Relaxed structures from a DFT study of the reaction SiH2(g) + H* → SiH3* (insertion in a surface bond) at a surface Si atom on H-covered Si(001)-2×1, strained by +1.5% in its plane

They can include metastable forms and reference structures, such as a clean host or a free molecule. Learned potentials proposed many of the starting structures, and made any amorphous part.

A slab (H50Si113), relaxed in r2SCAN+rVV10 with the first 64 atoms held:
163
Lattice="15.6054 0 0 0 15.6054 0 0 0 25" pbc="T T F"
H 1.951 0.807 6
H 5.852 0.807 6
H 9.753 0.807 6
H 13.655 0.807 6
H 1.951 3.094 6
H 5.852 3.094 6
H 9.753 3.094 6
H 13.655 3.094 6
H 1.951 4.708 6
H 5.852 4.708 6
H 9.753 4.708 6
H 13.655 4.708 6
H 1.951 6.996 6
H 5.852 6.996 6
H 9.753 6.996 6
H 13.655 6.996 6
H 1.951 8.61 6
H 5.852 8.61 6
H 9.753 8.61 6
H 13.655 8.61 6
H 1.951 10.897 6
H 5.852 10.897 6
H 9.753 10.897 6
H 13.655 10.897 6
H 1.951 12.511 6
H 5.852 12.511 6
H 9.753 12.511 6
H 13.655 12.511 6
H 1.951 14.798 6
H 5.852 14.798 6
H 9.753 14.798 6
H 13.655 14.798 6
Si 1.951 1.951 6.955
Si 5.852 1.951 6.955
Si 9.753 1.951 6.955
Si 13.655 1.951 6.955
Si 1.951 5.852 6.955
Si 5.852 5.852 6.955
Si 9.753 5.852 6.955
Si 13.655 5.852 6.955
Si 1.951 9.753 6.955
Si 5.852 9.753 6.955
Si 9.753 9.753 6.955
Si 13.655 9.753 6.955
Si 1.951 13.655 6.955
Si 5.852 13.655 6.955
Si 9.753 13.655 6.955
Si 13.655 13.655 6.955
Si 0 1.951 8.3
Si 3.901 1.951 8.3
Si 7.803 1.951 8.3
Si 11.704 1.951 8.3
Si 0 5.852 8.3
Si 3.901 5.852 8.3
Si 7.803 5.852 8.3
Si 11.704 5.852 8.3
Si 0 9.753 8.3
Si 3.901 9.753 8.3
Si 7.803 9.753 8.3
Si 11.704 9.753 8.3
Si 0 13.655 8.3
Si 3.901 13.655 8.3
Si 7.803 13.655 8.3
Si 11.704 13.655 8.3
Si 3.934 0 9.642
Si 7.77 0 9.642
Si 11.738 0 9.643
Si 15.573 0 9.643
Si 3.934 3.901 9.642
Si 7.77 3.901 9.642
Si 11.737 3.902 9.643
Si 15.571 3.901 9.641
Si 3.935 7.803 9.642
Si 7.77 7.803 9.642
Si 11.737 7.803 9.643
Si 15.571 7.803 9.641
Si 3.934 11.704 9.642
Si 7.77 11.704 9.642
Si 11.737 11.704 9.643
Si 15.571 11.705 9.641
Si 1.951 0 10.897
Si 9.754 0 10.897
Si 1.949 3.899 10.894
Si 9.753 3.902 10.897
Si 1.95 7.803 10.894
Si 9.753 7.803 10.897
Si 1.949 11.706 10.894
Si 9.753 11.704 10.897
Si 5.852 0 11.074
Si 13.655 0 11.075
Si 5.852 3.901 11.073
Si 13.655 3.902 11.076
Si 5.853 7.803 11.072
Si 13.655 7.803 11.075
Si 5.852 11.704 11.073
Si 13.656 11.704 11.076
Si 1.951 1.951 12.194
Si 9.754 1.951 12.194
Si 1.948 5.85 12.187
Si 9.752 5.852 12.195
Si 1.949 9.754 12.188
Si 9.753 9.753 12.195
Si 1.951 13.655 12.194
Si 9.754 13.655 12.194
Si 5.853 1.951 12.464
Si 13.655 1.951 12.466
Si 5.853 5.852 12.461
Si 13.657 5.854 12.467
Si 5.853 9.753 12.462
Si 13.657 9.752 12.467
Si 5.853 13.655 12.464
Si 13.656 13.654 12.466
Si 0.121 1.951 13.683
Si 3.783 1.952 13.682
Si 7.922 1.951 13.682
Si 11.585 1.951 13.683
Si 0.125 5.853 13.684
Si 3.779 5.855 13.668
Si 7.92 5.853 13.684
Si 11.584 5.852 13.683
Si 3.78 9.75 13.67
Si 0.125 9.752 13.685
Si 7.921 9.753 13.683
Si 11.585 9.753 13.683
Si 0.121 13.654 13.683
Si 3.783 13.654 13.681
Si 7.922 13.655 13.682
Si 11.585 13.655 13.683
Si 0.745 0 14.88
Si 3.16 0 14.879
Si 8.546 0 14.879
Si 10.961 0 14.879
Si 0.748 3.902 14.88
Si 3.162 3.906 14.875
Si 8.544 3.901 14.88
Si 10.96 3.902 14.88
Si 0.761 7.803 14.883
Si 3.18 7.802 14.888
Si 8.544 7.803 14.882
Si 10.96 7.803 14.881
Si 0.748 11.704 14.879
Si 3.163 11.699 14.876
Si 8.545 11.704 14.88
Si 10.96 11.704 14.88
H 0.232 0 16.282
H 3.674 0 16.281
H 8.032 0 16.281
H 11.474 0 16.282
H 0.236 3.903 16.283
H 3.678 3.912 16.277
H 8.031 3.901 16.282
H 11.473 3.902 16.282
H 0.248 7.802 16.286
H 8.031 7.803 16.285
H 11.473 7.803 16.283
H 0.236 11.703 16.283
H 3.678 11.698 16.278
H 8.031 11.704 16.282
H 11.473 11.704 16.282
Si 4.152 7.787 17.027
H 5.081 6.631 17.138
H 4.932 9.036 17.234
H 3.133 7.681 18.103

A slab (H50Si113), relaxed in r2SCAN+rVV10 with the first 64 atoms held:
163
Lattice="15.6054 0 0 0 15.6054 0 0 0 25" pbc="T T F"
H 1.951 0.807 6
H 5.852 0.807 6
H 9.753 0.807 6
H 13.655 0.807 6
H 1.951 3.094 6
H 5.852 3.094 6
H 9.753 3.094 6
H 13.655 3.094 6
H 1.951 4.708 6
H 5.852 4.708 6
H 9.753 4.708 6
H 13.655 4.708 6
H 1.951 6.996 6
H 5.852 6.996 6
H 9.753 6.996 6
H 13.655 6.996 6
H 1.951 8.61 6
H 5.852 8.61 6
H 9.753 8.61 6
H 13.655 8.61 6
H 1.951 10.897 6
H 5.852 10.897 6
H 9.753 10.897 6
H 13.655 10.897 6
H 1.951 12.511 6
H 5.852 12.511 6
H 9.753 12.511 6
H 13.655 12.511 6
H 1.951 14.798 6
H 5.852 14.798 6
H 9.753 14.798 6
H 13.655 14.798 6
Si 1.951 1.951 6.955
Si 5.852 1.951 6.955
Si 9.753 1.951 6.955
Si 13.655 1.951 6.955
Si 1.951 5.852 6.955
Si 5.852 5.852 6.955
Si 9.753 5.852 6.955
Si 13.655 5.852 6.955
Si 1.951 9.753 6.955
Si 5.852 9.753 6.955
Si 9.753 9.753 6.955
Si 13.655 9.753 6.955
Si 1.951 13.655 6.955
Si 5.852 13.655 6.955
Si 9.753 13.655 6.955
Si 13.655 13.655 6.955
Si 0 1.951 8.3
Si 3.901 1.951 8.3
Si 7.803 1.951 8.3
Si 11.704 1.951 8.3
Si 0 5.852 8.3
Si 3.901 5.852 8.3
Si 7.803 5.852 8.3
Si 11.704 5.852 8.3
Si 0 9.753 8.3
Si 3.901 9.753 8.3
Si 7.803 9.753 8.3
Si 11.704 9.753 8.3
Si 0 13.655 8.3
Si 3.901 13.655 8.3
Si 7.803 13.655 8.3
Si 11.704 13.655 8.3
Si 3.934 0 9.642
Si 7.769 0 9.642
Si 11.737 0 9.641
Si 15.572 0 9.642
Si 3.934 3.901 9.642
Si 7.769 3.901 9.642
Si 11.737 3.901 9.642
Si 15.572 3.901 9.643
Si 3.935 7.803 9.642
Si 7.77 7.803 9.642
Si 11.739 7.803 9.641
Si 15.573 7.803 9.643
Si 3.934 11.704 9.642
Si 7.77 11.704 9.642
Si 11.737 11.704 9.642
Si 15.572 11.704 9.643
Si 1.951 0 10.897
Si 9.754 -0.001 10.895
Si 1.951 3.901 10.897
Si 9.753 3.902 10.896
Si 1.951 7.802 10.897
Si 9.755 7.805 10.894
Si 1.951 11.704 10.897
Si 9.753 11.704 10.897
Si 5.852 0 11.074
Si 13.654 -0.001 11.073
Si 5.851 3.901 11.073
Si 13.654 3.901 11.074
Si 5.852 7.802 11.075
Si 13.655 7.803 11.074
Si 5.851 11.704 11.074
Si 13.654 11.704 11.075
Si 9.753 1.949 12.192
Si 1.95 1.951 12.194
Si 1.952 5.852 12.195
Si 9.756 5.856 12.188
Si 1.951 9.753 12.194
Si 9.754 9.754 12.193
Si 1.95 13.655 12.194
Si 9.753 13.655 12.193
Si 13.653 1.95 12.463
Si 5.85 1.952 12.465
Si 5.851 5.85 12.465
Si 13.654 5.853 12.464
Si 5.851 9.753 12.464
Si 13.654 9.753 12.465
Si 5.851 13.655 12.464
Si 13.654 13.655 12.465
Si 0.117 1.95 13.68
Si 11.583 1.948 13.681
Si 3.781 1.951 13.684
Si 7.922 1.952 13.678
Si 0.118 5.853 13.681
Si 3.782 5.85 13.685
Si 7.926 5.852 13.673
Si 11.583 5.854 13.681
Si 0.119 9.753 13.682
Si 3.782 9.753 13.682
Si 7.921 9.753 13.68
Si 11.584 9.754 13.683
Si 0.119 13.654 13.682
Si 3.781 13.655 13.682
Si 7.921 13.655 13.68
Si 11.583 13.655 13.683
Si 0.742 0 14.879
Si 3.158 -0.001 14.88
Si 8.542 0.001 14.879
Si 10.958 0 14.881
Si 0.738 3.901 14.877
Si 3.152 3.9 14.881
Si 8.543 3.903 14.883
Si 10.957 3.901 14.874
Si 0.743 7.802 14.88
Si 3.158 7.802 14.88
Si 8.543 7.802 14.877
Si 10.958 7.803 14.881
Si 0.743 11.704 14.879
Si 3.158 11.704 14.879
Si 8.544 11.704 14.878
Si 10.959 11.704 14.879
H 0.229 0 16.281
H 3.67 -0.001 16.283
H 11.47 0.002 16.283
H 0.224 3.901 16.279
H 3.652 3.898 16.288
H 11.469 3.901 16.278
H 0.229 7.802 16.282
H 3.673 7.803 16.283
H 8.026 7.802 16.279
H 11.472 7.803 16.283
H 0.23 11.704 16.281
H 3.672 11.704 16.281
H 8.03 11.704 16.28
H 11.472 11.705 16.282
H 8.028 15.601 16.281
H 6.236 4.161 17.029
Si 7.709 3.956 17.065
H 7.996 2.685 17.78
H 8.322 5.078 17.822

A slab (H50Si113), relaxed in r2SCAN+rVV10 with the first 64 atoms held:
163
Lattice="15.6054 0 0 0 15.6054 0 0 0 25" pbc="T T F"
H 1.951 0.807 6
H 5.852 0.807 6
H 9.753 0.807 6
H 13.655 0.807 6
H 1.951 3.094 6
H 5.852 3.094 6
H 9.753 3.094 6
H 13.655 3.094 6
H 1.951 4.708 6
H 5.852 4.708 6
H 9.753 4.708 6
H 13.655 4.708 6
H 1.951 6.996 6
H 5.852 6.996 6
H 9.753 6.996 6
H 13.655 6.996 6
H 1.951 8.61 6
H 5.852 8.61 6
H 9.753 8.61 6
H 13.655 8.61 6
H 1.951 10.897 6
H 5.852 10.897 6
H 9.753 10.897 6
H 13.655 10.897 6
H 1.951 12.511 6
H 5.852 12.511 6
H 9.753 12.511 6
H 13.655 12.511 6
H 1.951 14.798 6
H 5.852 14.798 6
H 9.753 14.798 6
H 13.655 14.798 6
Si 1.951 1.951 6.955
Si 5.852 1.951 6.955
Si 9.753 1.951 6.955
Si 13.655 1.951 6.955
Si 1.951 5.852 6.955
Si 5.852 5.852 6.955
Si 9.753 5.852 6.955
Si 13.655 5.852 6.955
Si 1.951 9.753 6.955
Si 5.852 9.753 6.955
Si 9.753 9.753 6.955
Si 13.655 9.753 6.955
Si 1.951 13.655 6.955
Si 5.852 13.655 6.955
Si 9.753 13.655 6.955
Si 13.655 13.655 6.955
Si 0 1.951 8.3
Si 3.901 1.951 8.3
Si 7.803 1.951 8.3
Si 11.704 1.951 8.3
Si 0 5.852 8.3
Si 3.901 5.852 8.3
Si 7.803 5.852 8.3
Si 11.704 5.852 8.3
Si 0 9.753 8.3
Si 3.901 9.753 8.3
Si 7.803 9.753 8.3
Si 11.704 9.753 8.3
Si 0 13.655 8.3
Si 3.901 13.655 8.3
Si 7.803 13.655 8.3
Si 11.704 13.655 8.3
Si 3.934 0 9.642
Si 7.77 0 9.642
Si 11.737 0 9.642
Si 15.572 0 9.643
Si 3.934 3.901 9.642
Si 7.769 3.901 9.642
Si 11.738 3.901 9.641
Si 15.573 3.901 9.642
Si 3.934 7.803 9.642
Si 7.769 7.803 9.642
Si 11.737 7.803 9.642
Si 15.572 7.803 9.643
Si 3.934 11.704 9.642
Si 7.769 11.704 9.642
Si 11.738 11.705 9.641
Si 15.573 11.704 9.642
Si 1.95 0 10.897
Si 9.753 0 10.896
Si 1.951 3.902 10.897
Si 9.754 3.9 10.894
Si 1.951 7.803 10.897
Si 9.753 7.803 10.897
Si 1.951 11.704 10.897
Si 9.754 11.706 10.894
Si 5.851 0 11.073
Si 13.654 0 11.075
Si 5.852 3.902 11.074
Si 13.655 3.901 11.073
Si 5.851 7.803 11.074
Si 13.654 7.803 11.074
Si 5.852 11.704 11.074
Si 13.655 11.705 11.073
Si 1.95 1.951 12.194
Si 9.753 1.951 12.193
Si 9.754 5.85 12.191
Si 1.951 5.852 12.194
Si 1.951 9.753 12.194
Si 9.754 9.756 12.19
Si 1.95 13.655 12.194
Si 9.753 13.655 12.193
Si 5.851 1.951 12.464
Si 13.654 1.951 12.465
Si 5.851 5.853 12.465
Si 13.654 5.851 12.463
Si 5.851 9.752 12.465
Si 13.654 9.754 12.463
Si 5.851 13.655 12.464
Si 13.654 13.655 12.465
Si 0.119 1.951 13.682
Si 3.782 1.951 13.682
Si 7.921 1.951 13.68
Si 11.583 1.951 13.683
Si 11.583 5.849 13.68
Si 0.118 5.851 13.681
Si 3.782 5.853 13.684
Si 7.924 5.852 13.676
Si 0.118 9.754 13.681
Si 3.782 9.753 13.684
Si 7.924 9.753 13.676
Si 11.583 9.756 13.68
Si 0.119 13.655 13.682
Si 3.782 13.655 13.682
Si 7.921 13.655 13.68
Si 11.583 13.654 13.683
Si 0.743 0 14.879
Si 3.158 0 14.879
Si 8.545 0 14.878
Si 10.96 0 14.879
Si 0.743 3.901 14.879
Si 3.158 3.901 14.88
Si 8.543 3.902 14.878
Si 10.958 3.901 14.881
Si 0.739 7.803 14.877
Si 3.153 7.803 14.881
Si 8.543 7.803 14.882
Si 10.958 7.803 14.872
Si 0.743 11.704 14.879
Si 3.158 11.704 14.88
Si 8.543 11.704 14.878
Si 10.958 11.704 14.881
H 0.229 0 16.281
H 3.671 0 16.281
H 8.03 0 16.28
H 11.473 0 16.282
H 0.229 3.901 16.281
H 3.671 3.901 16.282
H 8.026 3.897 16.28
H 11.471 3.903 16.283
H 0.225 7.802 16.279
H 3.656 7.803 16.286
H 11.468 7.803 16.277
H 0.229 11.704 16.281
H 3.671 11.705 16.282
H 8.026 11.707 16.279
H 11.471 11.703 16.283
H 6.262 7.808 17.082
Si 7.75 7.806 17.079
H 8.227 6.598 17.802
H 8.229 9.015 17.798
